Relaxed surfaces of Sc6Al2O (Fm-3m)

Miller indices refer to the conventional cell with roughly a = 8.9 Å. A slab's termination, or an adsorbate's site, needn't be the most stable one. Unless it was free, the lattice is the bulk crystal's, which may come from another functional.

A (100) slab (8 Al, 4 O and 24 Sc atoms), relaxed in RPBE with the first 18 atoms held:
36
Lattice="6.3189 0 0 0 12.6378 0 0 0 21.6199" pbc="T T F"
O 0 0 6.059
O 0 6.319 6.059
Sc 1.547 1.547 6.263
Sc 4.772 1.547 6.263
Sc 1.547 4.772 6.263
Sc 4.772 4.772 6.263
Sc 1.547 7.865 6.263
Sc 4.772 7.865 6.263
Sc 1.547 11.091 6.263
Sc 4.772 11.091 6.263
Sc 0 0 8.416
Al 3.159 0 8.434
Al 0 3.159 8.434
Sc 0 6.319 8.416
Al 3.159 6.319 8.434
Al 0 9.478 8.434
Sc 3.159 3.16 8.452
Sc 3.159 9.478 8.452
O 3.159 3.159 10.677
O 3.159 9.478 10.677
Sc 1.583 1.583 10.753
Sc 4.736 1.583 10.753
Sc 1.583 4.736 10.753
Sc 4.736 4.736 10.753
Sc 1.583 7.902 10.753
Sc 4.736 7.902 10.753
Sc 1.583 11.055 10.753
Sc 4.736 11.055 10.753
Al 3.159 0 12.713
Al 0 3.16 12.712
Al 3.159 6.319 12.713
Al 0 9.479 12.712
Sc 3.159 3.16 12.923
Sc 3.159 9.479 12.923
Sc 0 0.001 13.043
Sc 0 6.32 13.043

A (100) slab (8 Al, 4 O and 24 Sc atoms), relaxed in RPBE with the first 18 atoms held:
36
Lattice="6.3189 0 0 0 12.6378 0 0 0 21.6199" pbc="T T F"
Sc 0 0.001 6.165
Sc 3.159 3.16 6.24
Sc 0 6.32 6.165
Sc 3.159 9.479 6.24
Al 3.159 0 6.471
Al 0 3.16 6.471
Al 3.159 6.319 6.471
Al 0 9.479 6.471
Sc 1.592 1.592 8.452
Sc 4.727 1.592 8.452
O 3.159 3.159 8.452
Sc 1.592 4.727 8.452
Sc 4.727 4.727 8.452
Sc 1.592 7.911 8.452
Sc 4.727 7.911 8.452
O 3.159 9.478 8.452
Sc 1.592 11.046 8.452
Sc 4.727 11.046 8.452
Sc 0 0 10.741
Sc 3.159 3.16 10.708
Sc 0 6.319 10.741
Sc 3.159 9.478 10.708
Al 3.159 0 10.819
Al 0 3.159 10.819
Al 3.159 6.319 10.819
Al 0 9.478 10.819
Sc 1.547 1.547 12.919
Sc 4.772 1.547 12.919
Sc 1.547 4.772 12.919
Sc 4.772 4.772 12.919
Sc 1.547 7.866 12.919
Sc 4.772 7.866 12.919
Sc 1.547 11.091 12.919
Sc 4.772 11.091 12.919
O 0 0 13.117
O 0 6.319 13.117

A (100) slab with N added as an adsorbate (8 Al, 1 N, 4 O and 24 Sc atoms), relaxed in RPBE with the first 18 atoms held:
37
Lattice="6.3189 0 0 0 12.6378 0 0 0 21.6199" pbc="T T F"
Sc 0 0.001 6.165
Sc 3.159 3.16 6.24
Sc 0 6.32 6.165
Sc 3.159 9.479 6.24
Al 3.159 0 6.471
Al 0 3.16 6.471
Al 3.159 6.319 6.471
Al 0 9.479 6.471
Sc 1.592 1.592 8.452
Sc 4.727 1.592 8.452
O 3.159 3.159 8.452
Sc 1.592 4.727 8.452
Sc 4.727 4.727 8.452
Sc 1.592 7.911 8.452
Sc 4.727 7.911 8.452
O 3.159 9.478 8.452
Sc 1.592 11.046 8.452
Sc 4.727 11.046 8.452
Sc 3.159 3.159 10.722
Sc 0 6.343 10.747
Sc 3.159 9.478 10.701
Sc 0 12.615 10.747
Al 3.159 0.009 10.798
Al 0 3.16 10.836
Al 3.159 6.31 10.798
Al 0 9.478 10.768
Sc 1.552 1.511 12.918
Sc 4.767 1.511 12.918
Sc 1.552 4.809 12.918
Sc 4.767 4.809 12.918
Sc 1.592 7.943 12.945
Sc 4.727 7.943 12.945
N 3.159 9.478 12.919
Sc 1.592 11.014 12.945
Sc 4.727 11.014 12.945
O 0 6.366 13.086
O 0 12.59 13.086

A (511) slab (12 Al, 6 O and 36 Sc atoms, net moment 3 μB), relaxed in r2SCAN with the first 23 atoms held:
54
Lattice="6.233 0 0 -3.1165 16.23 0 0 0 24.6966" pbc="T T F"
Al 0 3.6 10.428
Sc 3.117 3.604 10.438
Sc -1.566 11.708 10.429
Sc 1.566 11.708 10.429
O 3.117 10.21 10.854
Sc 0 0.585 11.271
Al 3.117 0.589 11.28
Sc -1.566 8.711 11.279
Sc 1.566 8.711 11.279
Sc 1.566 5.688 12.132
Sc 4.667 5.688 12.132
Sc 0 13.813 12.14
Al 3.117 13.809 12.131
O 3.117 4.189 12.557
Sc 1.566 2.69 12.981
Sc 4.667 2.69 12.981
Al 0 10.799 12.982
Sc 3.117 10.795 12.973
Sc 0 7.793 13.842
Al 3.117 7.789 13.833
Sc -1.551 15.897 13.834
Sc 1.551 15.897 13.834
O 0 14.399 14.259
O 0 5.689 7.643
Sc 0 12.387 7.833
Sc 1.58 4.531 7.912
Sc 4.653 4.531 7.912
Al 3.117 12.553 8.134
Sc 3.117 9.593 8.736
Sc 1.539 1.506 8.795
Sc 4.694 1.506 8.795
Al 0 9.72 8.97
O 0 0 9.105
Sc 0 6.814 9.309
Sc -1.597 14.73 9.508
Sc 1.597 14.73 9.508
Al 3.117 6.572 9.659
Al 0 4.799 14.669
Sc 3.117 4.775 14.683
Sc -1.549 12.899 14.71
Sc 1.549 12.899 14.71
Al 3.117 1.798 15.48
Sc -1.532 9.898 15.632
Sc 1.532 9.898 15.632
Sc 0 1.617 15.713
O 0 8.407 15.971
Al 3.117 14.925 16.153
Sc 1.532 6.858 16.309
Sc 4.701 6.858 16.309
Sc 0 15.03 16.383
Al 0 12.058 17.002
Sc 1.536 3.871 17.092
Sc 4.697 3.871 17.092
Sc 3.117 12.259 17.306

A (111) slab (4 Al, 2 O and 12 Sc atoms, net moment 2.2 μB), relaxed in r2SCAN with the first 9 atoms held:
18
Lattice="6.233 0 0 -3.1165 5.398 0 0 0 23.8608" pbc="T T F"
Sc 0 1.808 11.293
Al 3.117 1.799 11.288
Sc -1.551 4.494 11.293
Sc 1.551 4.494 11.293
O 0 3.599 12.568
Al 0 0 13.848
Sc -1.551 2.703 13.843
Sc 1.551 2.703 13.843
Sc 0 5.389 13.843
O 3.117 1.799 7.804
Sc 1.571 0.907 8.65
Sc 4.662 0.907 8.65
Sc 3.117 3.584 8.65
Al 0 3.599 8.904
Al 0 3.599 16.261
Sc 1.529 0.882 16.412
Sc 4.704 0.882 16.412
Sc 3.117 3.633 16.412

A (511) slab (12 Al, 6 O and 36 Sc atoms, net moment 13.6 μB), relaxed in r2SCAN:
54
Lattice="6.233 0 0 -3.1165 16.23 0 0 0 24.2627" pbc="T T F"
Sc 0 11.241 7.497
Sc 1.628 3.379 7.621
Sc 4.605 3.379 7.621
Al 3.117 11.346 7.693
O 3.117 1.836 7.849
Sc 3.117 8.313 8.154
Sc 1.579 0.398 8.361
Sc 4.654 0.398 8.361
Al 0 8.49 8.513
Sc 0 5.643 9.091
Sc -1.563 13.479 9.058
Sc 1.563 13.479 9.058
Al 3.117 5.4 9.247
O 0 11.997 9.538
Al 0 2.434 9.985
Sc -1.568 10.485 9.99
Sc 1.568 10.485 9.99
Sc 3.117 2.396 10.089
Al 0 15.618 10.789
Sc 3.117 15.574 10.829
Sc 1.586 7.533 10.872
Sc 4.647 7.533 10.872
O 0 6.038 11.274
Sc 0 12.639 11.623
Sc 1.528 4.535 11.694
Sc 4.705 4.535 11.694
Al 3.117 12.627 11.664
Sc 1.528 1.486 12.569
Sc 4.705 1.486 12.569
Al 0 9.624 12.599
Sc 3.117 9.611 12.64
O 3.117 16.212 12.988
Sc 0 6.677 13.433
Sc -1.53 14.717 13.391
Sc 1.53 14.717 13.391
Al 3.117 6.633 13.473
Sc 3.117 3.624 14.174
Al 0 3.586 14.278
Sc -1.548 11.766 14.273
Sc 1.548 11.766 14.273
O 3.117 10.253 14.725
Al 3.117 0.621 15.015
Sc 0 0.378 15.172
Sc -1.553 8.772 15.205
Sc 1.553 8.772 15.205
Al 3.117 13.76 15.75
Sc 1.579 5.623 15.902
Sc 4.654 5.623 15.902
Sc 0 13.938 16.109
O 3.117 4.185 16.414
Sc 1.628 2.641 16.641
Sc 4.605 2.641 16.641
Al 0 10.904 16.57
Sc 3.117 11.009 16.765

A (531) slab (16 Al, 8 O and 48 Sc atoms), relaxed in r2SCAN with the first 27 atoms held:
72
Lattice="10.7959 0 0 -1.7993 10.6998 0 0 0 26.4615" pbc="T T F"
Sc 8.092 1.409 11.543
Al 7.197 6.752 11.549
Sc 2.695 1.405 11.558
Sc 1.808 6.757 11.551
O 3.599 7.977 11.922
Sc 0.904 3.844 12.301
Sc 6.302 3.849 12.286
Al 0 9.201 12.295
Sc 5.389 9.196 12.293
Al 5.398 0.948 13.04
Sc 0.009 0.953 13.041
Sc -0.904 6.301 13.049
Sc 4.494 6.305 13.034
O 1.799 2.173 13.413
Sc 3.59 3.393 13.784
Al 8.997 3.397 13.786
Sc 2.703 8.745 13.777
Sc 8.101 8.74 13.792
Sc 2.695 0.501 14.525
Sc 8.092 0.497 14.539
Al 1.799 5.844 14.531
Sc 7.206 5.849 14.532
O 8.997 7.069 14.903
Sc 0.904 2.941 15.267
Sc 6.302 2.936 15.282
Sc -0.009 8.289 15.275
Al 5.398 8.293 15.276
O 2.208 4.087 7.744
Sc 3.604 5.458 7.795
Sc 3.05 10.15 7.885
Sc 8.155 10.602 7.95
Al 8.792 5.253 8.117
Sc 7.131 7.745 8.433
Sc 2.686 2.286 8.465
Sc 8.063 2.383 8.561
Al 1.815 7.655 8.739
O 8.914 8.938 8.995
Sc 0.819 4.737 9.083
Sc 0.054 10.058 9.333
Sc 6.291 4.803 9.382
Al 5.497 10.197 9.407
Sc -0.948 7.245 9.888
Sc 4.482 7.308 10.041
Al 0.003 1.836 10.072
Sc 5.38 1.807 10.062
O 7.168 3.06 10.431
Al 3.618 4.323 10.786
Sc 8.97 4.321 10.816
Sc 8.07 9.671 10.844
Sc 2.681 9.687 10.853
Sc 5.413 0.021 16.019
Sc -0.884 5.364 15.974
Sc 4.53 5.374 15.981
Al 0.032 0.027 16.105
O 7.226 1.277 16.391
Al 3.605 2.503 16.75
Sc 9.018 2.537 16.757
Sc 8.101 7.727 16.796
Sc 2.734 7.793 16.926
Al 7.095 4.848 17.425
Sc 1.748 4.965 17.488
Sc 6.31 10.249 17.458
Sc 0.964 10.311 17.664
O 3.659 6.092 17.828
Al -0.016 7.377 18.081
Sc 6.328 1.954 18.261
Sc 0.912 2.061 18.313
Sc 5.423 7.293 18.378
Al 3.791 9.791 18.713
Sc 4.433 4.426 18.88
Sc 9.557 4.86 18.935
Sc 9.037 9.611 18.958

A (110) slab (16 Al, 8 O and 48 Sc atoms), relaxed in r2SCAN with the first 36 atoms held:
72
Lattice="10.7959 0 0 3.5986 10.2359 0 0 0 25.8155" pbc="T T F"
O 5.398 0 10.567
Al 1.799 1.28 10.567
Sc 7.188 1.275 10.567
Al 5.398 3.838 10.567
Sc 10.805 3.843 10.567
O 1.799 5.118 10.567
Sc 3.59 6.393 10.567
Al 8.997 6.398 10.567
Sc 7.206 8.961 10.567
Al 12.595 8.956 10.567
Sc 4.503 1.275 12.117
Sc 9.901 1.275 12.132
Sc 2.695 3.843 12.117
Sc 8.092 3.843 12.132
Sc 6.302 6.393 12.132
Sc 11.7 6.393 12.117
Sc 4.494 8.961 12.132
Sc 9.892 8.961 12.117
O 0 0 13.683
Sc 1.79 1.275 13.683
Al 7.197 1.28 13.683
Sc 5.407 3.843 13.683
Al 10.796 3.838 13.683
O 7.197 5.118 13.683
Al 3.599 6.398 13.683
Sc 8.988 6.393 13.683
Al 7.197 8.956 13.683
Sc 12.604 8.961 13.683
Sc 4.503 1.275 15.249
Sc 9.901 1.275 15.234
Sc 2.695 3.843 15.249
Sc 8.092 3.843 15.234
Sc 6.302 6.393 15.234
Sc 11.7 6.393 15.249
Sc 4.494 8.961 15.234
Sc 9.892 8.961 15.249
Sc 1.689 1.203 7.319
Sc 5.508 3.915 7.319
Sc 8.886 6.321 7.319
Sc 12.705 9.033 7.319
O 0 0 7.583
O 7.197 5.118 7.583
Al 7.205 1.288 7.688
Al 10.788 3.83 7.688
Al 3.607 6.405 7.688
Al 7.189 8.948 7.688
Sc 4.51 1.258 8.943
Sc 2.687 3.86 8.943
Sc 11.708 6.376 8.943
Sc 9.884 8.978 8.943
Sc 9.878 1.301 8.963
Sc 8.116 3.817 8.963
Sc 6.279 6.419 8.963
Sc 4.517 8.935 8.963
O 5.398 0 16.803
Al 1.81 1.282 16.824
Sc 7.21 1.316 16.751
Al 5.387 3.835 16.824
Sc 10.783 3.802 16.751
O 1.799 5.118 16.803
Sc 3.612 6.434 16.751
Al 9.007 6.4 16.824
Sc 7.184 8.92 16.751
Al 12.585 8.953 16.824
Sc 4.539 1.292 18.322
Sc 9.913 1.254 18.349
Sc 2.658 3.826 18.322
Sc 8.08 3.864 18.349
Sc 6.315 6.372 18.349
Sc 11.736 6.409 18.322
Sc 9.856 8.944 18.322
Sc 4.481 8.982 18.349

A (531) slab (16 Al, 8 O and 48 Sc atoms, net moment 10.8 μB), relaxed in r2SCAN:
72
Lattice="10.7959 0 0 -1.7993 10.6998 0 0 0 26.0924" pbc="T T F"
Sc 5.355 3.977 7.536
Sc -0.663 9.138 7.495
Sc 4.625 8.846 7.626
Al -0.17 3.662 7.71
O 7.157 4.845 7.945
Sc 8.828 6.06 8.038
Sc 9.991 0.746 8.105
Sc 4.476 0.707 8.199
Al 3.585 6.162 8.363
Sc 2.561 3.207 8.852
Sc 8.059 3.219 8.938
Al 7.269 8.659 9.007
Sc 1.879 8.523 9.052
O 3.657 9.778 9.304
Sc 0.818 5.626 9.55
Al 1.839 0.284 9.721
Sc 7.223 0.289 9.74
Sc 6.283 5.8 9.66
Sc -0.041 2.781 10.421
Al 5.347 2.759 10.356
Sc -0.933 8.093 10.411
Sc 4.498 8.131 10.562
O 1.768 3.999 10.762
Sc 3.567 5.173 11.137
Al 8.971 5.224 11.144
Sc 2.703 10.56 11.183
Sc 8.162 10.561 11.192
Sc 2.661 2.288 11.855
Sc 8.062 2.327 11.909
Al 1.808 7.66 11.949
Sc 7.234 7.683 11.998
O 9.043 8.876 12.308
Sc 0.88 4.793 12.609
Sc 6.293 4.768 12.632
Sc 0.038 10.071 12.715
Al 5.417 10.12 12.687
Al -0.019 1.845 13.406
Sc 5.36 1.894 13.377
Sc -0.895 7.196 13.461
Sc 4.518 7.171 13.484
O 7.151 3.088 13.784
Al 3.59 4.304 14.143
Sc 8.96 4.282 14.094
Sc 8.132 9.637 14.183
Sc 2.737 9.677 14.237
Sc 2.695 1.405 14.909
Sc 8.032 1.403 14.901
Al 7.222 6.741 14.949
Sc 1.831 6.791 14.956
O 3.629 7.965 15.33
Sc 0.9 3.833 15.531
Sc 6.331 3.872 15.681
Al 0.051 9.206 15.737
Sc 5.439 9.184 15.671
Sc -0.026 0.976 16.352
Al 5.358 0.981 16.371
Sc -0.885 6.165 16.433
Sc 4.58 6.339 16.543
O 1.741 2.187 16.789
Sc 3.519 3.442 17.04
Al 8.924 3.306 17.086
Sc 8.135 8.746 17.155
Sc 2.837 8.758 17.24
Al 1.813 5.803 17.73
Sc 2.721 0.558 17.894
Sc 8.003 0.519 17.988
Sc 7.366 5.905 18.055
O 9.037 7.12 18.148
Al 5.568 8.303 18.383
Sc 0.773 3.119 18.466
Sc 6.061 2.827 18.597
Sc 0.043 7.988 18.557
